Relaxed structures from a DFT study of these cases:
- tricarbonyl(trimethylenemethane)ruthenium adsorbed on a full inhibitor layer of acetic acid (bound by AcOH + OH* → C2H3O2* + H2O; 3.4 per nm²) on amorphous WO3 with 4.1 OH per nm² (a model of tungsten's native oxide)
- the reaction O-H* + Ru(tmm)(CO)3 → O-Ru(CO)3(tmm·H)* (Ru(tmm)(CO)3 = tricarbonyl(trimethylenemethane)ruthenium) at a full inhibitor layer of acetic acid (bound by AcOH + OH* → C2H3O2* + H2O; 3.4 per nm²) on amorphous WO3 with 4.1 OH per nm² (a model of tungsten's native oxide)
- the reaction Ru(tmm)(CO)3 → Ru(tmm)(CO)2* + CO (Ru(tmm)(CO)3 = tricarbonyl(trimethylenemethane)ruthenium) at a full inhibitor layer of acetic acid (bound by AcOH + OH* → C2H3O2* + H2O; 3.4 per nm²) on amorphous WO3 with 4.1 OH per nm² (a model of tungsten's native oxide)
- the reaction [C2H3O2]* + Ru(tmm)(CO)3 → [C2H3O2]Ru(tmm)(CO)2* + CO (Ru(tmm)(CO)3 = tricarbonyl(trimethylenemethane)ruthenium) at a full inhibitor layer of acetic acid (bound by AcOH + OH* → C2H3O2* + H2O; 3.4 per nm²) on amorphous WO3 with 4.1 OH per nm² (a model of tungsten's native oxide)
- tricarbonyl(trimethylenemethane)ruthenium adsorbed on a full inhibitor layer of acetic acid (bound by AcOH + OH* → C2H3O2* + H2O; 3.4 per nm²), less one molecule per cell, on amorphous WO3 with 4.1 OH per nm² (a model of tungsten's native oxide)
- the reaction O-H* + Ru(tmm)(CO)3 → O-Ru(CO)3(tmm·H)* (Ru(tmm)(CO)3 = tricarbonyl(trimethylenemethane)ruthenium) at a full inhibitor layer of acetic acid (bound by AcOH + OH* → C2H3O2* + H2O; 3.4 per nm²), less one molecule per cell, on amorphous WO3 with 4.1 OH per nm² (a model of tungsten's native oxide)
- the reaction Ru(tmm)(CO)3 → Ru(tmm)(CO)2* + CO (Ru(tmm)(CO)3 = tricarbonyl(trimethylenemethane)ruthenium) at a full inhibitor layer of acetic acid (bound by AcOH + OH* → C2H3O2* + H2O; 3.4 per nm²), less one molecule per cell, on amorphous WO3 with 4.1 OH per nm² (a model of tungsten's native oxide)
- the reaction [C2H3O2]* + Ru(tmm)(CO)3 → [C2H3O2]Ru(tmm)(CO)2* + CO (Ru(tmm)(CO)3 = tricarbonyl(trimethylenemethane)ruthenium) at a full inhibitor layer of acetic acid (bound by AcOH + OH* → C2H3O2* + H2O; 3.4 per nm²), less one molecule per cell, on amorphous WO3 with 4.1 OH per nm² (a model of tungsten's native oxide)

They can include metastable forms and reference structures, such as a clean host or a free molecule. Learned potentials proposed many of the starting structures, and made any amorphous part.

A slab (C15H20O82RuW24), relaxed in r2SCAN+rVV10 with the first 41 atoms held:
142
Lattice="13 0 0 -6.5 11.2583 0 0 0 30" pbc="T T F"
O 9.265 6.312 6
O 4.03 7.802 6.834
O 5.083 1.396 6.901
O 6.802 7.093 6.995
W 8.525 6.497 7.505
O 9.619 2.319 7.848
W 5.19 7.299 7.954
O -4.59 11.031 8.09
O 8.461 4.839 8.161
O -3.351 7.589 8.39
W 5.209 1.922 8.495
O -0.436 8.037 8.541
O 4.078 3.421 8.591
O 6.772 2.964 8.651
O 0 2.267 8.779
O 4.562 5.848 8.786
O 1.914 5.646 9.039
W 8.707 3.062 9.056
O 5.324 8.605 9.173
O 6.236 0.538 9.312
O -2.498 9.727 9.434
O 3.776 1.086 9.534
O 7.17 6.813 9.628
W -1.751 8.041 9.59
W 3.143 4.679 9.686
W -3.952 10.958 9.659
O -5.116 9.355 10.006
O -2.032 6.262 10.066
O 8.383 1.628 10.191
O 9.856 3.882 10.182
O 2.038 3.284 10.321
W 0.402 2.379 10.408
O 1.269 0.734 10.642
W 6.707 8.163 10.662
O -0.513 4.042 10.75
W 7.045 0.512 11.014
O 11.819 1.503 11.228
O 2.555 7.682 11.188
O 1.342 10.29 11.179
O 3.686 5.254 11.291
O -0.996 8.367 11.286
O 5.702 9.826 11.314
W -1.933 4.949 11.435
O 5.274 7.309 11.642
O 5.381 0.165 11.751
O -3.486 10.37 11.772
O 9.269 5.742 12.017
O 7.787 7.893 12.184
W 5.116 11.228 12.21
O -1.001 6.102 12.445
W 3.575 7.039 12.381
O 7.231 1.692 12.499
O 3.218 1.667 12.554
O 3.462 10.971 12.678
O 10.604 3.739 12.784
W 3.869 0.151 12.938
O 0.591 2.768 12.859
W -0.725 8.145 13.16
O 0.997 8.681 13.273
W 8.749 6.796 13.371
O 2.305 6.012 13.478
O -2.681 7.66 13.472
O 3.57 8.429 13.591
O -1.357 9.679 13.662
O 6.076 11.223 13.682
O 4.618 5.801 13.991
O 7.206 5.924 13.962
O 5.276 0.957 14.208
W 6.802 1.88 14.33
O 1.397 11.256 14.346
O 8.66 2.819 14.428
O 6.134 3.489 14.357
W 2.323 9.744 14.426
W 0.736 3.171 14.55
O 2.659 3.432 14.46
O -3.737 10.906 14.503
O 9.642 5.407 14.602
W 10.191 3.675 14.657
O 10.932 1.786 14.768
O -0.859 4.05 14.792
O -0.418 7.168 14.832
O 8.243 8.167 14.884
W 3.076 5.183 14.999
W 6.079 5.475 15.417
O 3.887 10.453 15.351
O 0.439 1.699 15.499
W -4.708 9.806 15.591
W 11.712 0.435 15.697
O 1.281 4.732 15.752
O 1.66 9.02 15.806
O 4.476 4.605 16.087
C -0.704 7.159 16.111
H -1.592 9.095 16.12
O 6.624 10.375 16.055
O 7.057 1.646 16.218
H 0.612 5.434 16.207
O 2.902 6.682 16.158
O 5.939 6.99 16.174
O 7.321 4.67 16.464
H -2.662 7.712 16.456
O 10.192 3.655 16.595
C -1.671 8.139 16.63
H 2.344 1.277 16.726
O -0.204 6.304 16.847
H 4.168 1.204 16.948
O -0.382 10.998 16.923
C 6.927 0.611 17.092
H 8.087 4.923 17.106
O -3.896 9.678 17.072
H 4.152 8.593 17.247
O 11.387 0.891 17.303
C 3.208 1.532 17.325
C 3.009 6.801 17.525
C 10.169 4.329 17.732
H -1.545 8.279 17.7
H 8.898 0.617 17.875
O 9.259 5.113 17.98
C 3.46 8.155 17.963
H 2.583 8.8 18.033
H 0.951 2.65 18.123
C 3.114 2.698 18.144
C 7.873 0.726 18.241
H -0.785 4.377 18.225
O 2.751 5.878 18.243
H 7.8 1.722 18.681
H 5.207 2.644 18.681
C 1.82 2.925 18.71
C -1.72 4.031 18.67
H -1.639 2.95 18.797
H 3.92 8.068 18.945
C 4.215 2.907 19.027
H 1.156 11.221 18.983
O -5.985 10.508 19.26
H 1.694 3.743 19.407
C -5.075 11.194 19.367
Ru 2.902 1.142 19.512
H -1.879 4.534 19.62
H 4.157 3.715 19.746
C -2.249 11.056 19.707
O -1.443 10.249 19.81
C 2.685 1.535 21.369
O 2.559 1.815 22.471

A slab (C15H20O82RuW24), relaxed in r2SCAN+rVV10 with the first 41 atoms held:
142
Lattice="13 0 0 -6.5 11.2583 0 0 0 30" pbc="T T F"
O 9.265 6.312 6
O 4.03 7.802 6.834
O 5.083 1.396 6.901
O 6.802 7.093 6.995
W 8.525 6.497 7.505
O 9.619 2.319 7.848
W 5.19 7.299 7.954
O -4.59 11.031 8.09
O 8.461 4.839 8.161
O -3.351 7.589 8.39
W 5.209 1.922 8.495
O -0.436 8.037 8.541
O 4.078 3.421 8.591
O 6.772 2.964 8.651
O 0 2.267 8.779
O 4.562 5.848 8.786
O 1.914 5.646 9.039
W 8.707 3.062 9.056
O 5.324 8.605 9.173
O 6.236 0.538 9.312
O -2.498 9.727 9.434
O 3.776 1.086 9.534
O 7.17 6.813 9.628
W -1.751 8.041 9.59
W 3.143 4.679 9.686
W -3.952 10.958 9.659
O -5.116 9.355 10.006
O -2.032 6.262 10.066
O 8.383 1.628 10.191
O 9.856 3.882 10.182
O 2.038 3.284 10.321
W 0.402 2.379 10.408
O 1.269 0.734 10.642
W 6.707 8.163 10.662
O -0.513 4.042 10.75
W 7.045 0.512 11.014
O 11.819 1.503 11.228
O 2.555 7.682 11.188
O 1.342 10.29 11.179
O 3.686 5.254 11.291
O -0.996 8.367 11.286
O 5.697 9.828 11.319
W -1.931 4.951 11.434
O 5.27 7.309 11.642
O 5.376 0.17 11.745
O -3.492 10.377 11.775
O 9.268 5.731 12.005
O 7.786 7.878 12.17
W 5.119 11.231 12.219
O -1.001 6.103 12.45
W 3.576 7.039 12.379
O 7.239 1.663 12.518
O 3.223 1.676 12.559
O 3.465 10.976 12.695
O 10.612 3.73 12.777
W 3.871 0.156 12.937
O 0.6 2.757 12.863
W -0.726 8.151 13.164
O 0.991 8.689 13.283
W 8.749 6.782 13.363
O 2.303 6.011 13.48
O -2.693 7.661 13.462
O 3.57 8.429 13.589
O -1.368 9.684 13.655
O 6.084 11.214 13.689
O 7.197 5.915 13.95
O 4.615 5.798 13.992
O 5.274 0.942 14.22
W 6.805 1.863 14.35
O 6.14 3.478 14.339
O 8.671 2.795 14.417
W 2.344 9.745 14.444
O 1.402 11.254 14.405
O 2.665 3.425 14.48
O -3.731 10.906 14.509
W 0.74 3.158 14.554
W 10.193 3.664 14.644
O 9.636 5.395 14.583
O 10.942 1.775 14.782
O -0.858 4.032 14.792
O 8.202 8.176 14.83
O -0.475 7.211 14.857
W 3.079 5.183 14.995
W 6.088 5.456 15.412
O 3.905 10.443 15.366
O 0.458 1.687 15.508
W -4.704 9.79 15.577
W 11.732 0.432 15.712
O 1.268 4.745 15.735
O 1.691 8.972 15.8
O 4.484 4.582 16.078
H -1.322 9.299 16.11
O 6.643 10.37 16.08
O 7.028 1.731 16.233
H 0.588 5.435 16.181
O 2.918 6.661 16.177
O 5.943 6.967 16.174
C -0.579 7.283 16.162
O 7.363 4.673 16.441
O 10.182 3.665 16.58
H 3.901 2.125 16.74
C -1.213 8.458 16.788
O -0.179 6.345 16.856
O -3.865 9.579 17.035
H 8.111 4.976 17.066
H -2.191 8.145 17.154
H 4.187 0.401 17.324
C 7.261 0.905 17.284
O 11.405 0.889 17.317
O 0.277 11.066 17.336
H 4.154 8.53 17.351
C 3.701 1.357 17.479
C 2.983 6.753 17.548
H -0.621 8.766 17.647
C 10.237 4.416 17.671
H 2.185 3.542 17.837
H 9.152 1.625 17.883
O 9.354 5.229 17.913
H -0.694 4.077 17.999
C 3.415 8.1 18.023
H 2.544 8.759 18.038
C 2.475 1.41 18.216
O 2.709 5.813 18.239
C 8.149 1.533 18.307
H 7.795 2.539 18.539
C 2.009 2.725 18.522
C -1.619 4.125 18.572
H -1.778 3.131 19.001
O 5.608 4.55 18.996
H 3.81 8.002 19.031
H 8.186 0.916 19.2
H 1.16 2.832 19.186
C 4.95 3.641 19.224
H -3.708 10.749 19.182
C 2.36 0.476 19.294
H -1.549 4.871 19.357
Ru 3.872 2.101 19.593
H 1.504 0.553 19.954
C 5.261 0.939 20.202
O 6.048 0.199 20.583
C 3.29 2.663 21.324
O 2.896 3 22.344

A slab (C15H20O82RuW24), relaxed in r2SCAN+rVV10 with the first 41 atoms held:
142
Lattice="13 0 0 -6.5 11.2583 0 0 0 30" pbc="T T F"
O 9.265 6.312 6
O 4.03 7.802 6.834
O 5.083 1.396 6.901
O 6.802 7.093 6.995
W 8.525 6.497 7.505
O 9.619 2.319 7.848
W 5.19 7.299 7.954
O -4.59 11.031 8.09
O 8.461 4.839 8.161
O -3.351 7.589 8.39
W 5.209 1.922 8.495
O -0.436 8.037 8.541
O 4.078 3.421 8.591
O 6.772 2.964 8.651
O 0 2.267 8.779
O 4.562 5.848 8.786
O 1.914 5.646 9.039
W 8.707 3.062 9.056
O 5.324 8.605 9.173
O 6.236 0.538 9.312
O -2.498 9.727 9.434
O 3.776 1.086 9.534
O 7.17 6.813 9.628
W -1.751 8.041 9.59
W 3.143 4.679 9.686
W -3.952 10.958 9.659
O -5.116 9.355 10.006
O -2.032 6.262 10.066
O 8.383 1.628 10.191
O 9.856 3.882 10.182
O 2.038 3.284 10.321
W 0.402 2.379 10.408
O 1.269 0.734 10.642
W 6.707 8.163 10.662
O -0.513 4.042 10.75
W 7.045 0.512 11.014
O 11.819 1.503 11.228
O 2.555 7.682 11.188
O 1.342 10.29 11.179
O 3.686 5.254 11.291
O -0.996 8.367 11.286
O 5.7 9.827 11.316
W -1.933 4.949 11.436
O 5.273 7.31 11.642
O 5.378 0.164 11.747
O -3.49 10.374 11.775
O 9.268 5.736 12.016
O 7.789 7.887 12.178
W 5.117 11.229 12.215
O -1 6.102 12.445
W 3.576 7.04 12.38
O 3.222 1.675 12.547
O 7.235 1.676 12.508
O 3.463 10.975 12.686
O 10.611 3.737 12.787
W 3.869 0.158 12.935
O 0.589 2.76 12.87
W -0.725 8.149 13.159
O 0.994 8.691 13.274
W 8.75 6.791 13.369
O 2.303 6.009 13.471
O -2.681 7.656 13.474
O 3.568 8.429 13.59
O -1.364 9.679 13.662
O 6.078 11.218 13.687
O 4.618 5.801 13.99
O 7.205 5.927 13.965
O 5.272 0.95 14.211
W 6.8 1.875 14.339
O 6.134 3.486 14.336
O 7.898 0.001 14.38
O 8.665 2.81 14.42
W 2.329 9.746 14.435
O 2.661 3.425 14.465
O -3.739 10.92 14.505
W 0.737 3.158 14.561
O 9.64 5.403 14.598
W 10.191 3.672 14.656
O 10.936 1.781 14.778
O -0.86 4.037 14.805
O -0.422 7.173 14.833
O 8.231 8.183 14.86
W 3.077 5.181 14.988
W 6.082 5.462 15.418
O 3.892 10.449 15.357
O 0.453 1.683 15.509
W -4.712 9.812 15.582
W 11.719 0.433 15.705
O 1.281 4.736 15.746
O 1.669 8.996 15.801
O 4.474 4.586 16.078
C -0.641 7.21 16.123
H -1.453 9.187 16.118
O 6.619 10.362 16.066
O 7.025 1.699 16.222
H 0.613 5.442 16.2
O 2.914 6.675 16.155
O 5.937 6.971 16.186
O 7.33 4.657 16.449
O 10.173 3.652 16.593
H -2.538 7.862 16.6
C -1.521 8.255 16.671
H 3.713 2.222 16.781
O -0.164 6.334 16.852
H 8.07 4.886 17.132
O -3.893 9.646 17.056
C 7.087 0.758 17.202
O -0.08 11.02 17.159
H 3.953 0.472 17.297
O 11.392 0.882 17.314
H 4.128 8.584 17.277
C 3.498 1.434 17.494
C 3 6.782 17.522
C 10.152 4.297 17.746
H -1.302 8.429 17.721
H 9.048 1.231 17.856
H 2.069 3.657 17.957
O 9.224 5.048 18.028
C 3.433 8.133 17.982
H 2.549 8.772 18.049
H -0.801 4.43 18.213
O 2.739 5.849 18.229
C 8.044 1.148 18.28
C 2.289 1.504 18.259
C 1.88 2.825 18.619
H 7.772 2.133 18.665
H -1.568 2.932 18.718
C -1.709 4.011 18.653
O 5.579 4.471 19.029
H 3.881 8.036 18.968
H 8.033 0.413 19.079
H -3.947 10.803 19.158
C 2.161 0.54 19.308
H 1.053 2.938 19.31
C 4.881 3.593 19.263
Ru 3.743 2.095 19.625
H -1.879 4.455 19.629
H 1.323 0.631 19.989
C 5.089 0.852 20.162
O 5.843 0.059 20.501
C 3.232 2.63 21.386
O 2.88 2.954 22.425

A slab (C8H14O79W24), relaxed in r2SCAN+rVV10 with the first 41 atoms held:
125
Lattice="13 0 0 -6.5 11.2583 0 0 0 27.5" pbc="T T F"
O 9.265 6.312 6
O 4.03 7.802 6.834
O 5.083 1.396 6.901
O 6.802 7.093 6.995
W 8.525 6.497 7.505
O 9.619 2.319 7.848
W 5.19 7.299 7.954
O -4.59 11.031 8.09
O 8.461 4.839 8.161
O -3.351 7.589 8.39
W 5.209 1.922 8.495
O -0.436 8.037 8.541
O 4.078 3.421 8.591
O 6.772 2.964 8.651
O 0 2.267 8.779
O 4.562 5.848 8.786
O 1.914 5.646 9.039
W 8.707 3.062 9.056
O 5.324 8.605 9.173
O 6.236 0.538 9.312
O -2.498 9.727 9.434
O 3.776 1.086 9.534
O 7.17 6.813 9.628
W -1.751 8.041 9.59
W 3.143 4.679 9.686
W -3.952 10.958 9.659
O -5.116 9.355 10.006
O -2.032 6.262 10.066
O 8.383 1.628 10.191
O 9.856 3.882 10.182
O 2.038 3.284 10.321
W 0.402 2.379 10.407
O 1.269 0.734 10.642
W 6.707 8.163 10.662
O -0.513 4.042 10.75
W 7.045 0.512 11.014
O 11.819 1.503 11.228
O 2.555 7.682 11.188
O 1.342 10.29 11.179
O 3.686 5.254 11.291
O -0.996 8.367 11.286
O 5.7 9.825 11.311
W -1.933 4.949 11.435
O 5.273 7.309 11.644
O 5.382 0.163 11.747
O -3.487 10.376 11.769
O 9.264 5.745 12.024
O 7.784 7.898 12.191
W 5.116 11.227 12.21
O -1.004 6.101 12.445
W 3.575 7.038 12.381
O 3.226 1.685 12.521
O 7.232 1.692 12.497
O 3.463 10.968 12.68
O 10.602 3.736 12.779
W 3.865 0.169 12.927
O 0.594 2.745 12.863
W -0.73 8.154 13.161
O 0.994 8.682 13.274
W 8.749 6.802 13.376
O 2.308 6.001 13.48
O -2.68 7.664 13.468
O 3.563 8.424 13.594
O -1.363 9.687 13.663
O 6.077 11.216 13.681
O 4.618 5.806 14.004
O 7.203 5.952 13.985
O 5.268 0.972 14.195
W 6.799 1.884 14.328
O 1.388 11.251 14.347
O 8.664 2.807 14.425
O 6.15 3.501 14.353
W 2.316 9.741 14.429
O 2.66 3.416 14.463
O -3.759 10.949 14.482
W 0.735 3.147 14.554
O 9.642 5.402 14.598
W 10.192 3.669 14.65
O 10.939 1.778 14.76
O -0.859 4.032 14.788
O -0.428 7.172 14.83
O -4.721 8.191 14.91
W 3.076 5.167 14.995
O 3.881 10.446 15.35
W 6.077 5.479 15.433
O 0.451 1.68 15.516
W -4.706 9.846 15.588
W 11.706 0.427 15.697
O 1.273 4.715 15.744
O 1.655 9.015 15.81
O 4.481 4.586 16.082
C -0.729 7.148 16.105
O 6.607 10.358 16.051
O 7.039 1.644 16.209
H 0.603 5.41 16.187
O 2.88 6.641 16.184
O 5.916 6.985 16.203
H -1.572 9.104 16.16
H -2.693 7.739 16.377
O 7.338 4.687 16.472
O 10.187 3.642 16.585
C -1.701 8.128 16.621
O -0.235 6.287 16.837
O -0.442 11.033 16.959
C 6.887 0.629 17.104
H 8.107 4.941 17.1
O -3.888 9.788 17.069
O 11.367 0.877 17.302
H 4.051 8.488 17.466
C 2.921 6.677 17.559
C 10.212 4.334 17.712
H -1.626 8.215 17.7
H 8.87 0.63 17.857
O 9.322 5.137 17.97
H 2.396 8.659 18.047
H -0.716 4.145 18.104
C 3.284 8.025 18.085
C 7.852 0.747 18.238
O 2.683 5.7 18.211
C -1.663 4.011 18.626
H 7.788 1.747 18.671
H 11.268 2.953 18.891
H 1.145 11.25 18.99
H 3.618 7.924 19.115
H -1.698 4.638 19.51

A slab (C8H14O79W24), relaxed in r2SCAN+rVV10 with the first 41 atoms held:
125
Lattice="13 0 0 -6.5 11.2583 0 0 0 27.5" pbc="T T F"
O 9.265 6.312 6
O 4.03 7.802 6.834
O 5.083 1.396 6.901
O 6.802 7.093 6.995
W 8.525 6.497 7.505
O 9.619 2.319 7.848
W 5.19 7.299 7.954
O -4.59 11.031 8.09
O 8.461 4.839 8.161
O -3.351 7.589 8.39
W 5.209 1.922 8.495
O -0.436 8.037 8.541
O 4.078 3.421 8.591
O 6.772 2.964 8.651
O 0 2.267 8.779
O 4.562 5.848 8.786
O 1.914 5.646 9.039
W 8.707 3.062 9.056
O 5.324 8.605 9.173
O 6.236 0.538 9.312
O -2.498 9.727 9.434
O 3.776 1.086 9.534
O 7.17 6.813 9.628
W -1.751 8.041 9.59
W 3.143 4.679 9.686
W -3.952 10.958 9.659
O -5.116 9.355 10.006
O -2.032 6.262 10.066
O 8.383 1.628 10.191
O 9.856 3.882 10.182
O 2.038 3.284 10.321
W 0.402 2.379 10.407
O 1.269 0.734 10.642
W 6.707 8.163 10.662
O -0.513 4.042 10.75
W 7.045 0.512 11.014
O 11.819 1.503 11.228
O 2.555 7.682 11.188
O 1.342 10.29 11.179
O 3.686 5.254 11.291
O -0.996 8.367 11.286
O 5.7 9.825 11.311
W -1.933 4.949 11.435
O 5.273 7.309 11.643
O 5.381 0.164 11.747
O -3.487 10.377 11.769
O 9.264 5.745 12.024
O 7.784 7.898 12.191
W 5.115 11.227 12.21
O -1.003 6.101 12.445
W 3.575 7.039 12.381
O 3.227 1.686 12.521
O 7.234 1.688 12.499
O 3.462 10.969 12.68
O 10.602 3.736 12.78
W 3.866 0.17 12.927
O 0.594 2.744 12.862
W -0.729 8.154 13.16
O 0.995 8.684 13.273
W 8.75 6.803 13.376
O 2.308 6.003 13.48
O -2.679 7.664 13.468
O 3.565 8.425 13.592
O -1.363 9.687 13.662
O 6.076 11.216 13.681
O 4.618 5.806 14.003
O 7.204 5.952 13.984
O 5.268 0.971 14.197
W 6.8 1.883 14.33
O 6.15 3.5 14.348
O 8.665 2.808 14.426
W 2.318 9.741 14.429
O 1.389 11.252 14.354
O 2.66 3.417 14.461
O -3.759 10.949 14.482
W 0.735 3.147 14.554
O 9.643 5.403 14.599
W 10.192 3.671 14.652
O 10.938 1.778 14.762
O -0.859 4.032 14.787
O -0.426 7.173 14.829
O -4.719 8.19 14.912
W 3.076 5.167 14.995
W 6.077 5.477 15.431
O 3.882 10.446 15.35
O 0.452 1.68 15.515
W -4.704 9.845 15.588
W 11.707 0.426 15.697
O 1.273 4.715 15.742
O 1.659 9.008 15.807
O 4.481 4.583 16.079
C -0.721 7.155 16.106
O 6.609 10.358 16.05
O 7.039 1.657 16.212
H 0.604 5.411 16.186
O 2.882 6.639 16.185
O 5.917 6.982 16.202
H -1.557 9.115 16.154
H -2.679 7.754 16.396
O 7.335 4.683 16.47
O 10.191 3.643 16.588
C -1.683 8.143 16.625
O -0.229 6.292 16.837
O -0.371 11.022 16.989
C 6.918 0.656 17.126
H 8.101 4.926 17.108
O -3.885 9.79 17.069
O 11.369 0.875 17.303
H 4.077 8.469 17.474
C 2.922 6.676 17.561
C 10.197 4.317 17.725
H -1.594 8.239 17.702
H 8.888 0.781 17.903
O 9.297 5.107 17.988
H 2.416 8.669 18.028
C 3.294 8.023 18.085
H -0.735 4.244 18.155
O 2.678 5.701 18.213
C 7.86 0.843 18.271
C -1.68 3.997 18.642
H 7.73 1.843 18.689
H -1.674 2.921 18.823
H 7.687 0.087 19.03
H 3.61 7.923 19.12
H -1.775 4.554 19.569

A slab (C15H20O82RuW24), relaxed in r2SCAN+rVV10 with the first 41 atoms held:
142
Lattice="13 0 0 -6.5 11.2583 0 0 0 30" pbc="T T F"
O 9.265 6.312 6
O 4.03 7.802 6.834
O 5.083 1.396 6.901
O 6.802 7.093 6.995
W 8.525 6.497 7.505
O 9.619 2.319 7.848
W 5.19 7.299 7.954
O -4.59 11.031 8.09
O 8.461 4.839 8.161
O -3.351 7.589 8.39
W 5.209 1.922 8.495
O -0.436 8.037 8.541
O 4.078 3.421 8.591
O 6.772 2.964 8.651
O 0 2.267 8.779
O 4.562 5.848 8.786
O 1.914 5.646 9.039
W 8.707 3.062 9.056
O 5.324 8.605 9.173
O 6.236 0.538 9.312
O -2.498 9.727 9.434
O 3.776 1.086 9.534
O 7.17 6.813 9.628
W -1.751 8.041 9.59
W 3.143 4.679 9.686
W -3.952 10.958 9.659
O -5.116 9.355 10.006
O -2.032 6.262 10.066
O 8.383 1.628 10.191
O 9.856 3.882 10.182
O 2.038 3.284 10.321
W 0.402 2.379 10.408
O 1.269 0.734 10.642
W 6.707 8.163 10.662
O -0.513 4.042 10.75
W 7.045 0.512 11.014
O 11.819 1.503 11.228
O 2.555 7.682 11.188
O 1.342 10.29 11.179
O 3.686 5.254 11.291
O -0.996 8.367 11.286
O 5.697 9.829 11.278
W -1.936 4.933 11.446
O 5.27 7.314 11.629
O 5.391 0.155 11.758
O -3.482 10.377 11.788
O 9.247 5.721 12.036
O 7.754 7.874 12.216
W 5.12 11.221 12.191
O -1.012 6.105 12.448
W 3.577 7.035 12.376
O 7.203 1.739 12.486
O 3.242 1.668 12.553
O 3.468 10.949 12.661
O 0.599 2.691 12.794
O 10.624 3.733 12.786
W 3.888 0.151 12.947
W -0.729 8.139 13.153
O 0.998 8.668 13.26
O 2.243 6.033 13.441
W 8.75 6.787 13.38
O -2.7 7.678 13.431
O 3.569 8.419 13.59
O -1.346 9.681 13.663
O 6.099 11.178 13.651
O 4.567 5.768 13.928
O 7.272 5.892 14.096
O 5.302 0.993 14.215
O 7.907 0.008 14.277
W 6.835 1.91 14.338
O 8.692 2.84 14.427
O 2.643 3.431 14.373
W 2.318 9.748 14.381
W 0.744 3.113 14.484
O 6.194 3.528 14.504
O -3.693 10.912 14.532
O 9.704 5.414 14.622
O 10.975 1.756 14.718
W 10.225 3.689 14.699
O -0.819 4.027 14.725
O -0.484 7.187 14.834
W 3.022 5.18 14.929
O -4.695 8.155 14.938
O 3.889 10.429 15.319
O 0.492 1.65 15.458
W 6.014 5.574 15.474
W 11.732 0.394 15.636
W -4.657 9.802 15.615
O 1.268 4.652 15.749
O 1.638 9.071 15.781
O 4.388 4.647 16.05
O 5.678 7.18 15.952
O 6.655 10.337 16.007
O 2.77 6.673 16.121
C -0.515 7.328 16.143
H -1.064 9.404 16.065
O 7.15 1.594 16.2
H 0.631 5.357 16.167
O 10.294 3.602 16.585
C -1.149 8.535 16.709
O 6.906 5.057 16.927
O -0.067 6.434 16.857
H -2.206 8.315 16.852
O -3.885 9.69 17.126
C 6.917 0.653 17.154
O 5.823 0.18 17.302
O 11.434 0.832 17.253
H -0.219 3.153 17.334
H 3.716 8.636 17.416
H 2.324 11.031 17.365
C 2.82 6.686 17.474
H 5.855 2.987 17.711
H -0.73 8.758 17.686
C 10.717 3.378 17.863
C 8.128 0.356 17.971
O -2.884 6.218 17.96
C -0.833 3.592 18.114
H -0.635 4.665 18.132
O 2.679 5.682 18.128
C 3.059 8.044 18.05
H 2.099 8.558 18.11
H 8.65 1.276 18.239
H 4.29 3.664 18.203
C 9.041 6.037 18.292
C 6.626 7.632 18.46
O 6.288 8.719 18.467
C 5.214 3.218 18.559
O 9.906 3.103 18.705
Ru 7.243 5.837 18.898
H 1.354 11.043 18.855
H 4.981 2.27 19.054
H -0.579 3.154 19.075
H 3.467 7.938 19.053
H 7.771 3.027 19.384
C 5.904 4.081 19.562
H 4.312 5.511 19.603
C 7.258 3.826 19.899
C 5.284 5.258 20.009
C 7.74 6.488 20.557
H 7.617 4.02 20.904
H 5.51 5.66 20.99
O 8.071 6.885 21.577
